Relaxed structures from a DFT study of these cases:
- tricarbonyl(2,3-dimethylbutadiene)ruthenium adsorbed on a full inhibitor layer of acetic acid (bound by AcOH + OH* → C2H3O2* + H2O; 3.4 per nm²) on amorphous SiO2 with 4.1 OH per nm²
- the reaction [C2H3O2]* + Ru(dmbd)(CO)3 → [C2H3O2]Ru(dmbd)(CO)2* + CO (Ru(dmbd)(CO)3 = tricarbonyl(2,3-dimethylbutadiene)ruthenium) at a full inhibitor layer of acetic acid (bound by AcOH + OH* → C2H3O2* + H2O; 3.4 per nm²), less one molecule per cell, on amorphous SiO2 with 4.1 OH per nm²
- the reaction O-H* + Ru(dmbd)(CO)3 → O-Ru(CO)3(dmbd·H)* (Ru(dmbd)(CO)3 = tricarbonyl(2,3-dimethylbutadiene)ruthenium) at a full inhibitor layer of acetic acid (bound by AcOH + OH* → C2H3O2* + H2O; 3.4 per nm²), less one molecule per cell, on amorphous SiO2 with 4.1 OH per nm²
- tricarbonyl(2,3-dimethylbutadiene)ruthenium adsorbed on a full inhibitor layer of acetic acid (bound by AcOH + OH* → C2H3O2* + H2O; 3.4 per nm²), less one molecule per cell, on amorphous SiO2 with 4.1 OH per nm²
- the reaction Ru(dmbd)(CO)3 → Ru(dmbd)(CO)2* + CO (Ru(dmbd)(CO)3 = tricarbonyl(2,3-dimethylbutadiene)ruthenium) at a full inhibitor layer of acetic acid (bound by AcOH + OH* → C2H3O2* + H2O; 3.4 per nm²), less one molecule per cell, on amorphous SiO2 with 4.1 OH per nm²
- the reaction [C2H3O2]* + Ru(dmbd)(CO)3 → [C2H3O2]Ru(dmbd)(CO)2* + CO (Ru(dmbd)(CO)3 = tricarbonyl(2,3-dimethylbutadiene)ruthenium) at a full inhibitor layer of acetic acid (bound by AcOH + OH* → C2H3O2* + H2O; 3.4 per nm²) on amorphous SiO2 with 4.1 OH per nm²
- the reaction O-H* + Ru(dmbd)(CO)3 → O-Ru(CO)3(dmbd·H)* (Ru(dmbd)(CO)3 = tricarbonyl(2,3-dimethylbutadiene)ruthenium) at a full inhibitor layer of acetic acid (bound by AcOH + OH* → C2H3O2* + H2O; 3.4 per nm²) on amorphous SiO2 with 4.1 OH per nm²

They can include metastable forms and reference structures, such as a clean host or a free molecule. Learned potentials proposed many of the starting structures, and made any amorphous part.

A slab (C16H30O66RuSi29), relaxed in r2SCAN+rVV10 with the first 34 atoms held:
142
Lattice="12.0481 0 0 -0.1842 12.0409 0 0 0 30" pbc="T T F"
H 6.495 8.504 6
H 1.397 2.37 6.221
H 5.891 4.253 6.189
H 11.44 11.547 6.235
O 0.269 11.591 6.618
O 0.771 2.226 6.933
O 8.161 3.645 7.092
H 10.633 4.226 7.212
Si 6.606 3.958 7.436
Si 6.571 8.685 7.449
Si 0.771 0.764 7.654
O 7.192 10.182 7.744
H 2.94 4.14 7.884
Si 9.444 3.98 8.027
O 5.941 2.668 8.148
O 7.549 7.546 8.092
O 5.076 8.57 8.086
O 2.237 0.405 8.21
O 6.488 5.182 8.481
O 9.145 0.083 8.704
O 11.695 0.874 8.784
O 9.067 5.368 8.81
O 3.884 10.753 8.875
O 9.703 2.679 8.951
Si 7.654 6.183 8.968
Si 7.948 10.878 9.001
Si 3.326 0.06 9.346
Si 10.2 1.178 9.301
Si 4.285 9.267 9.312
O 8.806 9.659 9.647
O 2.968 8.441 9.835
O 6.863 11.426 10.101
O 5.329 9.28 10.562
O 2.308 11.819 10.685
Si 2.998 4.294 9.326
O 3.006 5.889 9.467
O 4.472 1.162 9.662
Si 5.351 2.521 9.656
O 4.364 3.744 9.988
O 1.784 3.568 10.12
O 7.316 6.454 10.523
Si 2.847 7.022 10.576
O 6.534 2.661 10.762
O 10.34 1.1 10.904
Si 9.196 9.485 11.221
O 1.41 6.781 11.287
O 10.679 10.009 11.515
Si 1.302 3.307 11.649
O 11.732 3.281 11.567
O 4.135 7.039 11.583
O 9.009 7.972 11.738
Si 7.104 11.495 11.713
O 9.041 3.183 11.757
Si 10.451 2.367 11.924
Si 4.978 8.402 11.918
O 7.905 0.894 12.043
Si 7.595 2.473 11.965
Si 7.676 7.08 11.962
Si 1.996 0.283 12.132
O 8.183 10.38 12.096
O 1.952 1.914 12.205
O 0.321 11.792 12.366
O 6.412 7.954 12.52
O 1.754 4.567 12.589
Si 1.229 6.101 12.762
Si 11.404 10.601 12.831
O 5.878 11.294 12.758
O 4.016 9.26 12.889
O 7.99 5.94 13.051
O 2.744 11.61 13.253
O 10.724 1.811 13.405
O 7.037 2.864 13.444
O 11.764 6.098 13.369
O 0.193 9.342 13.408
O 1.976 7.228 13.679
O 10.371 11.257 13.91
Si 3.363 10.285 13.959
H 5.621 4.72 14.112
H 5.197 6.42 14.147
Si 1.166 8.464 14.357
Si 5.883 11.405 14.398
Si 10.223 0.714 14.479
Si 8.564 5.689 14.537
O 9.204 4.207 14.556
O 8.653 1.039 14.721
C 5.221 5.509 14.749
O 6.091 0.906 14.833
Si 7.322 1.942 14.762
Si 11.322 6.448 14.903
O 9.744 6.759 14.908
O 2.288 9.489 14.882
O 7.11 10.473 14.966
O 4.516 10.776 14.962
H 4.213 5.268 15.078
H 9.557 3.88 15.402
O 1.676 4.981 15.395
O 0.144 7.749 15.433
O 7.433 5.917 15.683
O 10.989 0.866 15.89
O 11.556 5.152 15.906
C 6.094 5.742 15.937
H 8.958 8.963 15.968
O 7.203 2.845 16.135
C 0.74 4.592 16.051
H 0.801 11.34 16.225
C 7.489 10.47 16.287
H 10.532 1.454 16.51
H 0.506 2.558 16.505
H 7.429 8.377 16.589
C 8.151 9.193 16.664
O 9.283 2.901 16.978
C 0.77 3.479 17.035
H 10.771 10.526 17.023
H 2.343 10.964 17.026
O 7.279 11.41 17.007
C 8.081 2.999 17.148
O 5.715 5.823 17.07
C 1.306 11.249 17.186
H 1.776 3.379 17.432
H 1.482 0.208 17.634
H 8.532 9.249 17.678
H 0.041 3.635 17.828
Ru 0.122 8.109 17.921
C 11.206 10.087 17.916
C 10.627 7.05 18.114
C 0.564 10.324 18.101
C 1.375 6.742 18.228
H 6.937 4.317 18.314
C 7.428 3.347 18.432
O 9.701 6.436 18.429
O 2.147 5.947 18.548
H 3.282 9.863 18.507
H 6.649 2.617 18.655
H 10.542 10.104 18.775
C 1.217 9.599 19.124
H 8.167 3.394 19.225
C 2.688 9.683 19.401
C 0.347 8.731 19.902
H 3.04 8.76 19.862
H 2.89 10.497 20.104
H 11.469 9.136 20.302
H 0.843 8.058 20.595

A slab (C8H20O64Si29), relaxed in r2SCAN+rVV10 with the first 34 atoms held:
121
Lattice="12.0481 0 0 -0.1842 12.0409 0 0 0 27.5" pbc="T T F"
H 6.495 8.504 6
H 1.397 2.37 6.221
H 5.891 4.253 6.189
H 11.44 11.547 6.235
O 0.269 11.591 6.618
O 0.771 2.226 6.933
O 8.161 3.645 7.092
H 10.633 4.226 7.212
Si 6.606 3.958 7.436
Si 6.571 8.685 7.449
Si 0.771 0.764 7.654
O 7.192 10.182 7.743
H 2.94 4.14 7.884
Si 9.444 3.98 8.027
O 5.941 2.668 8.148
O 7.549 7.546 8.092
O 5.076 8.57 8.086
O 2.237 0.405 8.21
O 6.488 5.182 8.481
O 9.145 0.083 8.704
O 11.695 0.874 8.784
O 9.067 5.368 8.81
O 3.884 10.753 8.875
O 9.703 2.679 8.951
Si 7.654 6.183 8.968
Si 7.948 10.878 9
Si 3.326 0.06 9.347
Si 10.2 1.178 9.301
Si 4.285 9.267 9.312
O 8.806 9.659 9.647
O 2.968 8.441 9.835
O 6.863 11.426 10.101
O 5.329 9.28 10.562
O 2.308 11.819 10.685
Si 3.002 4.297 9.327
O 3.011 5.892 9.465
O 4.472 1.164 9.663
Si 5.353 2.522 9.656
O 4.369 3.746 9.989
O 1.791 3.58 10.133
O 7.31 6.464 10.516
Si 2.848 7.022 10.577
O 6.539 2.665 10.761
O 10.339 1.1 10.906
Si 9.199 9.494 11.219
O 1.407 6.774 11.284
O 10.681 10.024 11.5
O 11.742 3.275 11.572
O 4.131 7.038 11.586
Si 1.313 3.309 11.661
O 9.013 7.98 11.738
Si 7.099 11.495 11.713
O 9.049 3.183 11.763
Si 10.458 2.365 11.926
Si 7.677 7.09 11.949
Si 4.973 8.403 11.926
Si 7.597 2.477 11.966
Si 2.006 0.286 12.135
O 7.896 0.896 12.052
O 8.187 10.386 12.094
O 1.972 1.919 12.212
O 0.322 11.816 12.356
O 6.41 7.946 12.521
O 1.754 4.569 12.613
O 5.868 11.283 12.746
Si 1.217 6.104 12.76
Si 11.41 10.618 12.814
O 4.001 9.254 12.892
O 8.003 5.924 13.011
O 2.744 11.606 13.256
O 10.729 1.825 13.416
O 7.048 2.883 13.444
O 11.75 6.064 13.37
O 0.201 9.358 13.38
H 5.422 5.292 13.747
O 1.951 7.231 13.685
O 10.372 11.269 13.892
Si 3.358 10.279 13.972
Si 1.144 8.48 14.362
Si 5.883 11.394 14.39
Si 10.228 0.718 14.481
Si 8.536 5.7 14.513
O 9.16 4.21 14.625
O 8.66 1.05 14.731
C 5.064 5.583 14.737
H 4.093 6.065 14.664
O 6.096 0.902 14.807
Si 7.322 1.943 14.752
Si 11.303 6.48 14.885
O 9.717 6.761 14.897
O 2.264 9.506 14.895
O 7.159 10.501 14.916
O 4.523 10.769 14.96
H 4.983 4.663 15.32
H 9.726 4.026 15.386
C 6.049 6.495 15.386
O 0.103 7.768 15.404
O 1.643 5.027 15.532
O 7.304 5.923 15.552
H 9.392 9.521 15.688
O 5.837 7.595 15.8
O 10.98 0.859 15.905
O 11.5 5.212 15.951
O 7.161 2.833 16.131
C 0.677 4.647 16.146
C 7.599 10.542 16.209
H 8.144 8.529 16.428
H 10.475 1.407 16.525
C 8.634 9.505 16.471
H 0.425 2.609 16.584
O 7.17 11.341 17.002
O 9.189 2.797 17.109
C 0.658 3.529 17.129
C 8.001 3.047 17.153
H 9.08 9.66 17.449
H 1.645 3.419 17.571
H 11.939 3.672 17.886
H 6.881 4.613 18.017
C 7.308 3.656 18.323
H 6.482 3.014 18.63
H 8.005 3.8 19.142

A slab (C17H30O67RuSi29), relaxed in r2SCAN+rVV10 with the first 34 atoms held:
144
Lattice="12.0481 0 0 -0.1842 12.0409 0 0 0 30" pbc="T T F"
H 6.495 8.504 6
H 1.397 2.37 6.221
H 5.891 4.253 6.189
H 11.44 11.547 6.236
O 0.269 11.591 6.618
O 0.771 2.226 6.933
O 8.161 3.645 7.092
H 10.633 4.226 7.212
Si 6.606 3.958 7.436
Si 6.571 8.685 7.449
Si 0.771 0.764 7.654
O 7.192 10.182 7.744
H 2.94 4.14 7.884
Si 9.444 3.98 8.027
O 5.941 2.668 8.148
O 7.549 7.546 8.092
O 5.076 8.57 8.086
O 2.237 0.405 8.21
O 6.488 5.182 8.481
O 9.145 0.083 8.704
O 11.695 0.874 8.784
O 9.067 5.368 8.81
O 3.884 10.753 8.875
O 9.703 2.679 8.951
Si 7.654 6.183 8.968
Si 7.948 10.878 9.001
Si 3.326 0.06 9.346
Si 10.2 1.178 9.301
Si 4.285 9.267 9.312
O 8.806 9.659 9.647
O 2.968 8.441 9.835
O 6.863 11.426 10.101
O 5.329 9.28 10.562
O 2.308 11.819 10.685
Si 3.001 4.294 9.329
O 3.003 5.89 9.468
O 4.471 1.163 9.66
Si 5.354 2.519 9.659
O 4.372 3.746 9.989
O 1.79 3.577 10.135
O 7.308 6.466 10.515
Si 2.845 7.022 10.579
O 6.534 2.64 10.776
O 10.345 1.106 10.906
Si 9.194 9.489 11.219
O 1.411 6.779 11.299
O 10.671 10.03 11.504
O 11.741 3.277 11.587
O 4.134 7.033 11.582
Si 1.313 3.311 11.666
O 9.014 7.974 11.737
Si 7.1 11.495 11.708
O 9.041 3.177 11.769
Si 10.456 2.365 11.936
Si 7.676 7.088 11.95
Si 4.974 8.398 11.921
Si 7.599 2.457 11.979
Si 2.006 0.287 12.135
O 7.926 0.879 12.064
O 8.163 10.365 12.092
O 1.971 1.918 12.212
O 0.326 11.809 12.365
O 6.41 7.948 12.52
O 1.767 4.569 12.613
O 5.845 11.324 12.724
Si 1.227 6.102 12.775
Si 11.409 10.613 12.819
O 3.999 9.251 12.883
O 7.996 5.925 13.011
O 2.757 11.615 13.251
O 10.718 1.819 13.425
O 11.764 6.052 13.387
O 0.196 9.347 13.377
O 7.042 2.83 13.465
O 1.958 7.231 13.702
H 5.391 5.281 13.88
O 10.366 11.267 13.89
Si 3.35 10.276 13.959
Si 1.138 8.478 14.373
Si 5.876 11.377 14.364
Si 10.254 0.713 14.505
Si 8.562 5.675 14.498
O 9.206 4.2 14.55
H 4.152 6.287 14.692
O 8.69 1.041 14.811
Si 7.342 1.926 14.791
C 5.059 5.704 14.83
O 7.181 10.44 14.777
O 6.145 0.848 14.883
Si 11.308 6.471 14.9
O 9.723 6.756 14.881
O 2.253 9.523 14.886
O 4.528 10.747 14.946
H 9.244 9.209 15.292
H 9.555 3.878 15.401
C 6.144 6.54 15.421
O 0.092 7.775 15.408
H 4.855 4.86 15.494
O 1.643 4.992 15.558
O 7.336 5.851 15.56
O 6.049 7.672 15.8
O 11.069 0.815 15.895
O 11.51 5.232 15.988
C 7.593 10.327 16.041
O 7.156 2.837 16.154
C 0.672 4.653 16.192
C 8.83 9.539 16.238
H 10.64 1.302 16.61
H 0.539 2.619 16.688
H 9.553 10.148 16.786
H 8.592 8.675 16.861
O 6.96 10.887 16.925
O 9.234 3.06 16.977
C 8.031 3.176 17.116
C 0.645 3.571 17.216
C 3.051 7.236 17.199
H 4.138 11.391 17.466
H 1.595 3.551 17.745
H 11.854 3.677 17.899
O 3.677 6.583 17.872
H 5.7 1.131 18.034
H 7.474 4.86 18.224
H 4.356 9.818 18.225
C 7.393 3.773 18.32
H 6.345 3.504 18.402
C 4.166 10.874 18.423
C 9.091 0.242 18.933
H 3.173 10.954 18.879
C 5.991 0.703 18.989
O 10.021 0.932 18.974
Ru 7.384 11.197 19.069
H 7.95 3.472 19.205
C 5.196 11.488 19.326
C 8.304 9.606 19.441
O 8.845 8.631 19.746
H 6.192 1.427 19.77
H 4.824 8.851 20.078
C 5.722 10.792 20.443
C 5.205 9.46 20.897
C 6.847 11.438 21.103
H 6.952 0.445 21.377
H 5.988 8.9 21.409
H 4.387 9.603 21.611
H 7.352 10.846 21.86

A slab (C16H30O66RuSi29), relaxed in r2SCAN+rVV10 with the first 34 atoms held:
142
Lattice="12.0481 0 0 -0.1842 12.0409 0 0 0 30" pbc="T T F"
H 6.495 8.504 6
H 1.397 2.37 6.221
H 5.891 4.253 6.189
H 11.44 11.547 6.236
O 0.269 11.591 6.618
O 0.771 2.226 6.933
O 8.161 3.645 7.092
H 10.633 4.226 7.212
Si 6.606 3.958 7.436
Si 6.571 8.685 7.449
Si 0.771 0.764 7.654
O 7.192 10.182 7.744
H 2.94 4.14 7.884
Si 9.444 3.98 8.027
O 5.941 2.668 8.148
O 7.549 7.546 8.092
O 5.076 8.57 8.086
O 2.237 0.405 8.21
O 6.488 5.182 8.481
O 9.145 0.083 8.704
O 11.695 0.874 8.784
O 9.067 5.368 8.81
O 3.884 10.753 8.875
O 9.703 2.679 8.951
Si 7.654 6.183 8.968
Si 7.948 10.878 9.001
Si 3.326 0.06 9.346
Si 10.2 1.178 9.301
Si 4.285 9.267 9.312
O 8.806 9.659 9.647
O 2.968 8.441 9.835
O 6.863 11.426 10.101
O 5.329 9.28 10.562
O 2.308 11.819 10.685
Si 3.003 4.296 9.329
O 3.005 5.891 9.466
O 4.471 1.164 9.661
Si 5.355 2.519 9.66
O 4.373 3.747 9.989
O 1.793 3.58 10.138
O 7.31 6.466 10.515
Si 2.844 7.021 10.578
O 6.533 2.639 10.779
O 10.344 1.105 10.906
Si 9.195 9.489 11.218
O 1.409 6.774 11.295
O 10.674 10.03 11.496
O 11.742 3.275 11.583
O 4.131 7.033 11.584
Si 1.314 3.311 11.667
O 9.016 7.975 11.737
Si 7.101 11.495 11.709
O 9.041 3.177 11.763
Si 10.455 2.366 11.934
Si 4.974 8.396 11.92
Si 7.6 2.458 11.981
Si 7.678 7.088 11.951
Si 2.006 0.289 12.134
O 7.925 0.88 12.065
O 8.165 10.367 12.091
O 1.976 1.92 12.213
O 0.321 11.82 12.353
O 6.41 7.946 12.517
O 1.759 4.569 12.619
O 5.847 11.323 12.727
Si 1.221 6.102 12.774
Si 11.409 10.622 12.807
O 4.001 9.251 12.884
O 8.004 5.927 13.01
O 2.746 11.607 13.255
O 10.719 1.821 13.423
O 11.758 6.06 13.389
O 0.208 9.364 13.366
O 7.052 2.831 13.47
O 1.954 7.236 13.694
O 10.366 11.269 13.878
Si 3.352 10.273 13.961
H 5.002 5.454 14.222
Si 1.135 8.483 14.36
Si 5.881 11.378 14.366
Si 10.258 0.712 14.5
O 9.25 4.193 14.519
Si 8.576 5.656 14.49
O 8.695 1.036 14.812
Si 7.348 1.922 14.793
O 7.196 10.461 14.781
O 6.146 0.851 14.885
Si 11.303 6.478 14.904
O 9.714 6.754 14.895
O 2.263 9.507 14.894
O 4.531 10.746 14.946
C 4.961 5.868 15.234
H 4.113 6.54 15.319
H 9.261 9.227 15.286
H 9.589 3.863 15.371
O 0.089 7.787 15.401
O 7.319 5.72 15.533
C 6.24 6.58 15.512
O 1.653 5.027 15.567
O 6.376 7.754 15.711
O 11.082 0.804 15.884
H 4.846 5.018 15.908
O 11.516 5.244 15.994
C 7.618 10.35 16.042
O 7.177 2.823 16.165
C 0.682 4.669 16.191
C 8.888 9.614 16.227
H 10.664 1.284 16.61
H 0.536 2.627 16.643
H 9.619 10.288 16.682
O 9.268 3.063 16.949
H 8.719 8.796 16.927
O 6.97 10.88 16.936
C 8.067 3.172 17.107
C 0.657 3.566 17.191
H 4.202 11.364 17.523
H 1.612 3.524 17.709
H 11.874 3.662 17.885
H 5.743 1.144 18.035
C 7.452 3.767 18.326
H 7.585 4.85 18.26
H 6.394 3.538 18.404
H 4.335 9.835 18.388
C 4.203 10.91 18.512
C 9.159 0.246 18.892
O 10.103 0.92 18.913
C 6.053 0.736 18.993
H 3.216 11.075 18.957
Ru 7.441 11.227 19.065
H 7.995 3.418 19.202
C 5.261 11.533 19.375
C 8.352 9.635 19.451
H 6.276 1.475 19.753
O 8.886 8.66 19.767
H 4.884 8.926 20.223
C 5.813 10.867 20.497
C 5.301 9.555 21.008
C 6.96 11.522 21.106
H 7.081 0.536 21.356
H 6.097 9.003 21.508
H 4.511 9.727 21.747
H 7.482 10.946 21.864
